Relaxed structures from a DFT study of the aqueous equilibrium C10H15N2O8⁻ ⇌ C10H14N2O8²⁻ + H⁺; ligand, in any protonation state: ethylenediaminetetraacetate

They can include metastable forms and fragments. Learned potentials proposed many of the starting structures.

A dissolved species (10 C, 14 H, 2 N and 8 O atoms, charge -2, singlet), relaxed in B3LYP-D4 in a continuum of water:
34
pbc="F F F"
O -0.059 0.725 -3.892
C -0.17 0.527 -2.66
O -0.134 -0.592 -2.078
C -0.399 1.784 -1.809
N -0.41 1.494 -0.345
C -0.968 2.627 0.461
C -2.47 2.891 0.254
O -2.898 3.918 0.843
O -3.14 2.086 -0.437
C 0.971 1.126 0.151
C 0.931 0.009 1.168
N 0.674 -1.337 0.527
C -0.249 -2.164 1.358
C -1.689 -1.632 1.353
O -2.487 -2.232 2.111
O -1.968 -0.669 0.587
C 1.968 -2.035 0.24
C 1.847 -3.266 -0.675
O 0.748 -3.505 -1.23
O 2.913 -3.924 -0.799
H -1.371 2.21 -2.08
H 0.382 2.532 -2.004
H -0.811 2.383 1.521
H -0.386 3.527 0.225
H 1.41 2.022 0.607
H 1.592 0.853 -0.71
H 0.159 0.19 1.924
H 1.895 -0.049 1.687
H 0.149 -2.197 2.382
H -0.257 -3.181 0.952
H 2.42 -2.315 1.201
H 2.628 -1.31 -0.255
H -1.042 0.673 -0.174
H 0.22 -1.168 -0.405

A dissolved species (10 C, 14 H, 2 N and 8 O atoms, charge -2, singlet), relaxed in B3LYP-D4 in a continuum of water:
34
pbc="F F F"
O 0.132 0.427 -4.002
C -0.062 0.302 -2.772
O -0.082 -0.787 -2.13
C -0.33 1.609 -2.013
N -0.444 1.425 -0.536
C -1.052 2.613 0.146
C -2.529 2.878 -0.192
O -2.987 3.94 0.305
O -3.156 2.045 -0.89
C 0.896 1.093 0.086
C 0.8 -0.01 1.118
N 0.566 -1.351 0.466
C -0.441 -2.199 1.171
C -1.872 -1.656 1.066
O -2.083 -0.629 0.364
O -2.737 -2.31 1.694
C 1.838 -2.081 0.156
C 2.657 -2.596 1.353
O 2.303 -2.307 2.521
O 3.66 -3.282 1.022
H -1.276 2.024 -2.377
H 0.47 2.337 -2.207
H -0.98 2.436 1.228
H -0.442 3.492 -0.1
H 1.281 2.003 0.56
H 1.592 0.82 -0.715
H -0.008 0.181 1.833
H 1.738 -0.061 1.679
H -0.149 -2.299 2.222
H -0.414 -3.195 0.709
H 2.466 -1.399 -0.433
H 1.57 -2.927 -0.49
H -1.096 0.618 -0.348
H 0.172 -1.152 -0.495

A dissolved species (10 C, 14 H, 2 N and 8 O atoms, charge -2, singlet), relaxed in B3LYP-D4 in a continuum of water:
34
pbc="F F F"
O 0.187 -0.77 -2.195
C 0.008 0.328 -2.795
O 0.201 0.535 -4.014
C -0.513 1.537 -2.005
N -0.681 1.279 -0.544
C -1.617 2.243 0.121
C -1.208 3.727 0.122
O -2.077 4.492 0.619
O -0.09 4.064 -0.336
C 0.62 1.116 0.206
C 0.57 -0.062 1.16
N 0.571 -1.378 0.418
C -0.423 -2.367 0.932
C -1.883 -1.99 0.644
O -2.129 -0.952 -0.035
O -2.735 -2.78 1.107
C 1.946 -1.951 0.256
C 2.651 -2.449 1.531
O 2.103 -2.285 2.648
O 3.768 -2.989 1.315
H -1.5 1.806 -2.407
H 0.157 2.393 -2.141
H -2.591 2.137 -0.375
H -1.736 1.909 1.162
H 0.808 2.031 0.775
H 1.432 1.004 -0.521
H -0.32 -0.019 1.798
H 1.447 -0.032 1.813
H -0.273 -2.496 2.009
H -0.216 -3.327 0.439
H 2.566 -1.17 -0.209
H 1.864 -2.78 -0.46
H -1.2 0.359 -0.456
H 0.294 -1.163 -0.582

A dissolved species (10 C, 14 H, 2 N and 8 O atoms, charge -2, singlet), relaxed in B3LYP-D4 in a continuum of water:
34
pbc="F F F"
O 2.141 -1.828 0.899
C 2.273 -1.362 2.059
O 3.248 -1.516 2.833
C 1.093 -0.551 2.625
N 0.139 -0.148 1.541
C -1.264 -0.032 2.04
C -1.934 -1.416 2.111
O -1.362 -2.357 1.505
O -3.017 -1.466 2.743
C 0.66 1.067 0.825
C -0.109 1.562 -0.387
N -0.063 0.726 -1.638
C 1.314 0.331 -2.064
C 1.411 0.306 -3.601
O 0.505 0.909 -4.233
O 2.411 -0.279 -4.08
C -1.026 -0.421 -1.672
C -2.485 0.055 -1.78
O -2.678 1.217 -2.221
O -3.357 -0.788 -1.457
H 1.43 0.352 3.15
H 0.553 -1.19 3.336
H -1.847 0.58 1.342
H -1.254 0.47 3.016
H 1.706 0.859 0.574
H 0.647 1.883 1.559
H 0.35 2.522 -0.659
H -1.163 1.759 -0.171
H 2.021 1.09 -1.701
H 1.573 -0.636 -1.617
H -0.877 -1.069 -0.804
H -0.8 -1.01 -2.571
H -0.396 1.348 -2.399
H 0.157 -0.962 0.898

A dissolved species (10 C, 14 H, 2 N and 8 O atoms, charge -2, singlet), relaxed in B3LYP-D4 in a continuum of water:
34
pbc="F F F"
O -1.676 -2.025 0.649
C -1.197 -2.361 -0.525
O -0.683 -3.459 -0.714
C -1.33 -1.324 -1.639
N -1.043 0.041 -1.213
C -2.136 0.986 -1.354
C -3.267 0.852 -0.325
O -3.185 -0.031 0.588
O -4.225 1.651 -0.442
C 0.268 0.529 -1.629
C 1.39 -0.094 -0.809
N 1.155 0.173 0.652
C 1.539 1.548 1.105
C 0.433 2.157 1.985
O -0.653 1.527 2.057
O 0.713 3.25 2.536
C 1.642 -0.91 1.562
C 3.158 -1.174 1.556
O 3.91 -0.453 0.857
O 3.51 -2.132 2.293
H -2.37 -1.399 -2.002
H -0.679 -1.639 -2.469
H -2.605 0.951 -2.359
H -1.74 2.005 -1.232
H 0.285 1.62 -1.506
H 0.479 0.32 -2.696
H 1.425 -1.183 -0.937
H 2.365 0.315 -1.094
H 1.676 2.189 0.226
H 2.489 1.503 1.646
H 1.33 -0.643 2.581
H 1.116 -1.83 1.279
H 0.118 0.165 0.765
H -2.213 -1.125 0.609

A dissolved species (10 C, 14 H, 2 N and 8 O atoms, charge -2, singlet), relaxed in B3LYP-D4 in a continuum of water:
34
pbc="F F F"
O -0.127 -2.077 1.729
C 0.689 -1.642 2.581
O 1.371 -2.315 3.393
C 0.847 -0.115 2.683
N 0.268 0.575 1.487
C -0.204 1.956 1.807
C -1.601 1.919 2.454
O -2.242 0.842 2.361
O -1.984 2.99 2.985
C 1.232 0.52 0.334
C 0.659 0.88 -1.027
N 0.06 -0.251 -1.819
C 1.015 -1.365 -2.108
C 0.783 -1.9 -3.535
O 0.097 -1.177 -4.302
O 1.335 -2.991 -3.811
C -1.261 -0.757 -1.331
C -2.39 0.27 -1.518
O -3.443 0.039 -0.874
O -2.186 1.212 -2.325
H 1.898 0.183 2.782
H 0.301 0.226 3.573
H -0.279 2.533 0.877
H 0.535 2.441 2.457
H 1.681 -0.479 0.328
H 2.026 1.239 0.574
H 1.483 1.258 -1.645
H -0.098 1.67 -0.975
H 2.039 -0.97 -2.059
H 0.904 -2.153 -1.354
H -1.164 -1.093 -0.293
H -1.513 -1.638 -1.937
H -0.148 0.146 -2.756
H -0.584 0.028 1.267

A dissolved species (10 C, 14 H, 2 N and 8 O atoms, charge -2, singlet), relaxed in B3LYP-D4 in a continuum of water:
34
pbc="F F F"
O 2.477 0.518 -2.164
C 2.257 -0.677 -2.488
O 2.568 -1.243 -3.564
C 1.483 -1.54 -1.475
N 1.423 -0.856 -0.146
C 2.649 -1.125 0.672
C 2.937 0.014 1.666
O 3.759 -0.255 2.575
O 2.365 1.113 1.459
C 0.183 -1.171 0.645
C -1.129 -0.697 0.041
N -1.598 0.647 0.529
C -3.047 0.861 0.206
C -3.907 0.455 1.419
O -5.147 0.437 1.239
O -3.289 0.204 2.488
C -0.722 1.821 0.217
C -0.568 2.174 -1.272
O 0.174 3.167 -1.488
O -1.166 1.484 -2.132
H 0.464 -1.677 -1.857
H 1.939 -2.529 -1.347
H 2.521 -2.089 1.182
H 3.504 -1.202 -0.011
H 0.157 -2.265 0.729
H 0.322 -0.763 1.654
H -1.12 -0.66 -1.053
H -1.906 -1.407 0.349
H -3.323 0.287 -0.686
H -3.212 1.926 0
H -1.158 2.681 0.743
H 0.265 1.639 0.664
H -1.631 0.57 1.568
H 1.474 0.157 -0.36

A dissolved species with 12 outer waters (10 C, 38 H, 2 N and 20 O atoms, charge -2, singlet), relaxed in B3LYP-D4 in a continuum of water:
70
pbc="F F F"
O 1.193 0.305 -4.052
C 0.929 0.305 -2.816
O 0.929 -0.701 -2.071
C 0.558 1.666 -2.219
N 0.403 1.588 -0.738
C -0.322 2.761 -0.159
C -1.825 2.762 -0.446
O -2.472 3.664 0.172
O -2.311 1.906 -1.212
C 1.743 1.398 -0.059
C 1.65 0.466 1.128
N 1.482 -0.98 0.706
C 0.516 -1.687 1.597
C -0.917 -1.207 1.36
O -1.78 -1.613 2.188
O -1.15 -0.478 0.368
C 2.809 -1.664 0.622
C 2.777 -2.982 -0.158
O 1.705 -3.36 -0.678
O 3.89 -3.579 -0.226
H -0.395 1.99 -2.652
H 1.325 2.418 -2.449
H -0.186 2.736 0.929
H 0.142 3.681 -0.541
H 2.089 2.383 0.274
H 2.459 1.024 -0.799
H 0.813 0.737 1.781
H 2.57 0.535 1.721
H 0.822 -1.524 2.639
H 0.564 -2.761 1.38
H 3.18 -1.827 1.643
H 3.503 -0.985 0.108
H -0.19 0.751 -0.516
H 1.096 -0.991 -0.268
O -1.156 -3.052 4.429
H -1.439 -2.493 5.166
H -1.364 -2.522 3.619
O -4.721 0.9 -0.257
H -5.102 1.768 0.003
H -3.871 1.172 -0.675
O -5.201 3.592 0.387
H -4.217 3.658 0.291
H -5.364 3.719 1.334
O 1.598 -4.245 -3.329
H 1.671 -3.95 -2.395
H 1.789 -3.446 -3.869
O 4.073 -6.032 -1.415
H 3.982 -5.145 -0.985
H 4.614 -6.547 -0.799
O 6.152 -2.648 0.987
H 5.316 -2.951 0.552
H 6.043 -1.69 1.08
O -3.934 0.082 2.255
H -3.19 -0.567 2.177
H -4.21 0.297 1.329
O 1.12 2.553 -5.606
H 2.038 2.853 -5.671
H 1.158 1.755 -5.022
O 2.135 -2.059 -5.013
H 1.793 -1.2 -4.651
H 3.093 -1.935 -5.083
O -2.79 2.55 2.884
H -2.686 2.964 2.008
H -3.189 1.67 2.69
O -1.321 5.62 1.73
H -1.703 4.905 1.166
H -1.325 5.249 2.624
O -6.003 -0.859 3.784
H -6.132 -0.193 4.476
H -5.256 -0.51 3.237

A dissolved species with 12 outer waters (10 C, 38 H, 2 N and 20 O atoms, charge -2, singlet), relaxed in B3LYP-D4 in a continuum of water:
70
pbc="F F F"
O 0.825 0.387 -3.51
C 0.54 0.456 -2.29
O 0.379 -0.532 -1.525
C 0.331 1.843 -1.683
N 0.304 1.759 -0.193
C -0.361 2.928 0.454
C -1.869 3.003 0.207
O -2.435 4.011 0.717
O -2.435 2.094 -0.443
C 1.701 1.557 0.361
C 1.743 0.537 1.478
N 1.625 -0.878 0.949
C 0.771 -1.743 1.817
C -0.712 -1.35 1.802
O -1.479 -2.179 2.354
O -1.054 -0.258 1.276
C 2.988 -1.459 0.744
C 3.033 -2.704 -0.146
O 2.029 -3.015 -0.827
O 4.143 -3.305 -0.156
H -0.636 2.225 -2.032
H 1.119 2.545 -1.984
H -0.199 2.845 1.537
H 0.128 3.846 0.102
H 2.055 2.525 0.735
H 2.36 1.262 -0.464
H 0.944 0.71 2.205
H 2.702 0.615 2.003
H 1.158 -1.685 2.845
H 0.866 -2.776 1.469
H 3.421 -1.67 1.731
H 3.606 -0.693 0.255
H -0.264 0.922 0.077
H 1.161 -0.84 0.007
O -3.682 -0.612 -0.599
H -3.863 -0.95 0.312
H -3.146 0.19 -0.459
O -3.103 0.969 2.86
H -2.425 0.703 2.204
H -3.631 1.694 2.456
O 2.033 -2.249 -3.609
H 1.586 -1.377 -3.625
H 2.018 -2.511 -2.667
O -5.185 2.064 -0.732
H -5.281 1.098 -0.764
H -4.204 2.181 -0.693
O 6.3 -2.608 1.373
H 6.507 -1.687 1.158
H 5.504 -2.819 0.824
O 4.419 -5.306 -2.008
H 4.315 -4.589 -1.334
H 5.332 -5.612 -1.901
O -4.102 -1.517 1.996
H -4.032 -0.624 2.398
H -3.178 -1.855 2.125
O -0.475 -4.278 -0.516
H -1.038 -3.59 -0.939
H 0.42 -3.885 -0.549
O -1.794 -2.218 -1.837
H -2.493 -1.693 -1.378
H -1.002 -1.638 -1.805
O -4.731 3.054 1.888
H -5.142 2.657 1.091
H -3.963 3.537 1.501
O 0.996 2.611 -5.109
H 1.941 2.746 -5.271
H 0.955 1.821 -4.516
O -1.315 5.48 2.738
H -1.339 4.896 3.51
H -1.69 4.934 2.003

A dissolved species with 12 outer waters (10 C, 38 H, 2 N and 20 O atoms, charge -2, singlet), relaxed in B3LYP-D4 in a continuum of water:
70
pbc="F F F"
O 0.084 0.189 -3.724
C 0.032 0.304 -2.478
O -0.091 -0.643 -1.651
C 0.084 1.731 -1.925
N 0.272 1.739 -0.445
C -0.076 3.051 0.182
C -1.58 3.34 0.207
O -1.896 4.449 0.725
O -2.371 2.483 -0.244
C 1.68 1.321 -0.078
C 1.712 0.448 1.156
N 1.246 -0.963 0.864
C 0.431 -1.509 1.99
C -0.937 -0.828 2.085
O -1.655 -1.191 3.06
O -1.263 0.007 1.213
C 2.414 -1.834 0.524
C 2.035 -3.156 -0.145
O 0.832 -3.393 -0.392
O 3.015 -3.906 -0.42
H -0.868 2.222 -2.156
H 0.9 2.305 -2.382
H 0.281 3.031 1.22
H 0.465 3.845 -0.351
H 2.262 2.233 0.1
H 2.126 0.807 -0.937
H 1.088 0.865 1.953
H 2.739 0.385 1.535
H 0.998 -1.381 2.922
H 0.278 -2.58 1.818
H 2.99 -2.015 1.442
H 3.05 -1.279 -0.179
H -0.388 1.039 -0.031
H 0.639 -0.936 0.01
O -0.884 -3.096 4.864
H -1.142 -2.394 4.216
H -0.844 -2.64 5.717
O -4.441 4.521 1.781
H -3.535 4.569 1.386
H -4.663 3.566 1.687
O 3.671 -0.877 -2.93
H 2.951 -1.392 -3.361
H 4.215 -1.537 -2.448
O -3.981 0.181 3.367
H -3.841 0.731 4.152
H -3.125 -0.309 3.244
O -1.812 -2.598 -2.64
H -1.238 -3.322 -2.943
H -1.177 -1.933 -2.288
O 5.231 -2.767 -1.502
H 5.753 -2.316 -0.822
H 4.482 -3.188 -1.011
O 2.921 -5.763 -2.438
H 3.664 -5.525 -3.013
H 2.967 -5.12 -1.686
O 1.539 -2.123 -4.261
H 0.912 -1.379 -4.107
H 1.154 -2.895 -3.786
O 0.532 -4.372 -2.923
H 0.582 -4.075 -1.982
H 1.302 -4.977 -2.992
O -4.65 1.798 1.203
H -3.837 1.973 0.678
H -4.365 1.223 1.952
O -0.083 6.263 1.661
H -0.716 5.575 1.333
H 0.212 5.933 2.522
O -6.162 5.994 0.241
H -6.577 6.624 0.848
H -5.543 5.468 0.81

A dissolved species with 12 outer waters (10 C, 38 H, 2 N and 20 O atoms, charge -2, singlet), relaxed in B3LYP-D4 in a continuum of water:
70
pbc="F F F"
O 0.333 0.843 -4.616
C 0.483 0.899 -3.374
O 0.704 -0.09 -2.617
C 0.369 2.294 -2.75
N 0.212 2.248 -1.264
C -0.412 3.483 -0.678
C -1.923 3.609 -0.945
O -2.633 3.9 0.06
O -2.343 3.452 -2.115
C 1.508 1.931 -0.551
C 1.295 0.953 0.587
N 1.03 -0.44 0.06
C -0.101 -1.146 0.731
C -1.476 -0.6 0.348
O -1.563 0.328 -0.501
O -2.453 -1.149 0.916
C 2.271 -1.272 -0.033
C 2.908 -1.69 1.296
O 2.423 -1.277 2.373
O 3.917 -2.442 1.17
H -0.514 2.791 -3.161
H 1.26 2.893 -2.99
H -0.241 3.446 0.402
H 0.113 4.356 -1.092
H 1.917 2.87 -0.16
H 2.221 1.535 -1.283
H 0.454 1.254 1.223
H 2.191 0.922 1.213
H 0.035 -1.095 1.816
H -0.063 -2.202 0.43
H 3.006 -0.698 -0.615
H 2.018 -2.171 -0.611
H -0.46 1.463 -1.047
H 0.761 -0.325 -0.956
O -3.454 -0.044 -2.519
H -2.813 0.097 -1.788
H -4.002 0.778 -2.525
O -2.173 -2.847 3.054
H -2.869 -2.567 3.666
H -2.259 -2.235 2.283
O -4.832 2.357 -2.435
H -5.13 2.385 -1.497
H -3.976 2.848 -2.391
O -2.137 -0.698 -4.836
H -2.615 -0.39 -4.025
H -1.33 -0.148 -4.874
O 3.32 -1.861 4.868
H 3.001 -1.615 3.96
H 3.692 -1.045 5.234
O -0.572 -2.483 -3.226
H -0.021 -1.709 -2.975
H -1.214 -2.075 -3.844
O -4.14 0.779 2.025
H -3.655 0.058 1.567
H -3.428 1.412 2.277
O -5.154 2.738 0.309
H -4.892 1.969 0.868
H -4.312 3.239 0.207
O -2.108 2.639 2.435
H -2.246 3.167 1.61
H -2.227 3.268 3.162
O 5.099 -3.461 3.411
H 4.599 -2.967 4.097
H 4.705 -3.11 2.572
O 4.878 -3.319 -1.237
H 4.53 -2.981 -0.375
H 5.835 -3.18 -1.185
O 4.528 -6.134 3.588
H 5.377 -6.57 3.746
H 4.748 -5.169 3.529

A dissolved species with 12 outer waters (10 C, 38 H, 2 N and 20 O atoms, charge -2, singlet), relaxed in B3LYP-D4 in a continuum of water:
70
pbc="F F F"
O 0.931 1.241 -4.406
C 0.64 1.078 -3.192
O 0.424 -0.028 -2.631
C 0.523 2.358 -2.363
N 0.271 2.075 -0.922
C -0.233 3.262 -0.162
C -1.679 3.653 -0.483
O -2.166 4.513 0.307
O -2.267 3.115 -1.448
C 1.499 1.498 -0.25
C 1.157 0.396 0.728
N 0.709 -0.861 0.011
C -0.484 -1.506 0.634
C -1.758 -0.678 0.466
O -1.749 0.3 -0.32
O -2.751 -1.068 1.137
C 1.824 -1.829 -0.241
C 2.363 -2.567 0.989
O 2.037 -2.156 2.139
O 3.109 -3.543 0.74
H -0.316 2.946 -2.752
H 1.441 2.957 -2.447
H -0.178 3.015 0.906
H 0.441 4.109 -0.354
H 2.005 2.313 0.279
H 2.181 1.132 -1.026
H 0.365 0.704 1.421
H 2.042 0.152 1.322
H -0.28 -1.68 1.694
H -0.635 -2.479 0.145
H 2.645 -1.271 -0.712
H 1.454 -2.562 -0.969
H -0.499 1.359 -0.857
H 0.427 -0.568 -0.957
O 3.67 -2.436 4.3
H 3.11 -2.358 3.487
H 4.496 -1.98 4.08
O -2.489 -3.22 2.905
H -1.531 -3.386 3.035
H -2.543 -2.461 2.281
O 3.929 -5.216 4.557
H 3.901 -4.234 4.521
H 3.359 -5.481 3.801
O 1.011 -2.402 -3.939
H 1.145 -2.043 -4.841
H 0.788 -1.59 -3.429
O -2.883 3.032 2.691
H -2.615 3.583 1.931
H -3.446 2.326 2.293
O -4.492 1.067 1.531
H -3.914 0.293 1.334
H -4.65 1.505 0.662
O -4.833 5.075 0.324
H -5.065 5.084 1.265
H -3.854 4.906 0.307
O -4.901 2.508 -0.827
H -3.977 2.658 -1.137
H -5.114 3.372 -0.411
O 2.226 -5.669 2.355
H 1.45 -5.211 2.742
H 2.619 -4.98 1.772
O 1.246 -0.757 -6.245
H 2.145 -0.656 -6.591
H 1.144 -0.029 -5.581
O 0.253 -3.858 3.413
H 0.866 -3.187 3.032
H 0.387 -3.801 4.371
O 1.433 3.687 -5.54
H 2.374 3.668 -5.768
H 1.264 2.814 -5.108

A dissolved species with 12 outer waters (10 C, 38 H, 2 N and 20 O atoms, charge -2, singlet), relaxed in B3LYP-D4 in a continuum of water:
70
pbc="F F F"
O 0.811 0.446 -3.578
C 0.45 0.599 -2.383
O -0.068 -0.297 -1.665
C 0.627 1.998 -1.792
N 0.367 2.002 -0.323
C 0.012 3.348 0.224
C -1.398 3.808 -0.17
O -1.843 4.791 0.489
O -2.001 3.204 -1.084
C 1.523 1.384 0.434
C 1.066 0.464 1.547
N 0.425 -0.79 0.996
C -0.806 -1.215 1.732
C -1.991 -0.282 1.464
O -1.803 0.758 0.783
O -3.091 -0.65 1.948
C 1.393 -1.906 0.763
C 1.976 -2.579 2.008
O 1.741 -2.108 3.141
O 2.689 -3.595 1.751
H -0.095 2.664 -2.276
H 1.64 2.379 -1.973
H 0.066 3.284 1.318
H 0.76 4.078 -0.117
H 2.126 2.197 0.854
H 2.151 0.844 -0.285
H 0.347 0.959 2.208
H 1.932 0.171 2.147
H -0.588 -1.257 2.805
H -1.067 -2.223 1.387
H 2.219 -1.505 0.159
H 0.874 -2.655 0.152
H -0.484 1.414 -0.128
H 0.109 -0.568 0.017
O -4.669 2.644 -0.79
H -3.721 2.832 -0.989
H -4.851 3.287 -0.071
O -4.725 -0.079 -0.265
H -4.267 -0.215 0.595
H -4.723 0.899 -0.401
O 2.978 -4.495 -0.795
H 2.884 -4.146 0.13
H 3.72 -4 -1.172
O 1.958 2.441 -5.075
H 1.561 1.731 -4.514
H 2.907 2.244 -5.081
O -0.526 5.971 2.566
H -0.961 5.527 1.795
H 0.365 6.184 2.254
O -2.733 -1.239 -1.863
H -1.89 -0.756 -1.755
H -3.397 -0.775 -1.3
O 2.887 -3.267 5.375
H 2.453 -2.824 4.607
H 3.405 -3.973 4.935
O -4.519 4.699 1.151
H -3.573 4.798 0.879
H -4.947 5.52 0.866
O -1.774 -3.695 -0.879
H -2.141 -2.841 -1.2
H -0.911 -3.79 -1.343
O 0.627 -4.066 -2.245
H 1.468 -4.158 -1.741
H 0.789 -3.371 -2.924
O 4.084 -5.084 3.547
H 5.021 -4.912 3.369
H 3.593 -4.528 2.887
O 0.926 -2.197 -4.288
H 1.753 -2.292 -4.782
H 0.882 -1.238 -4.041
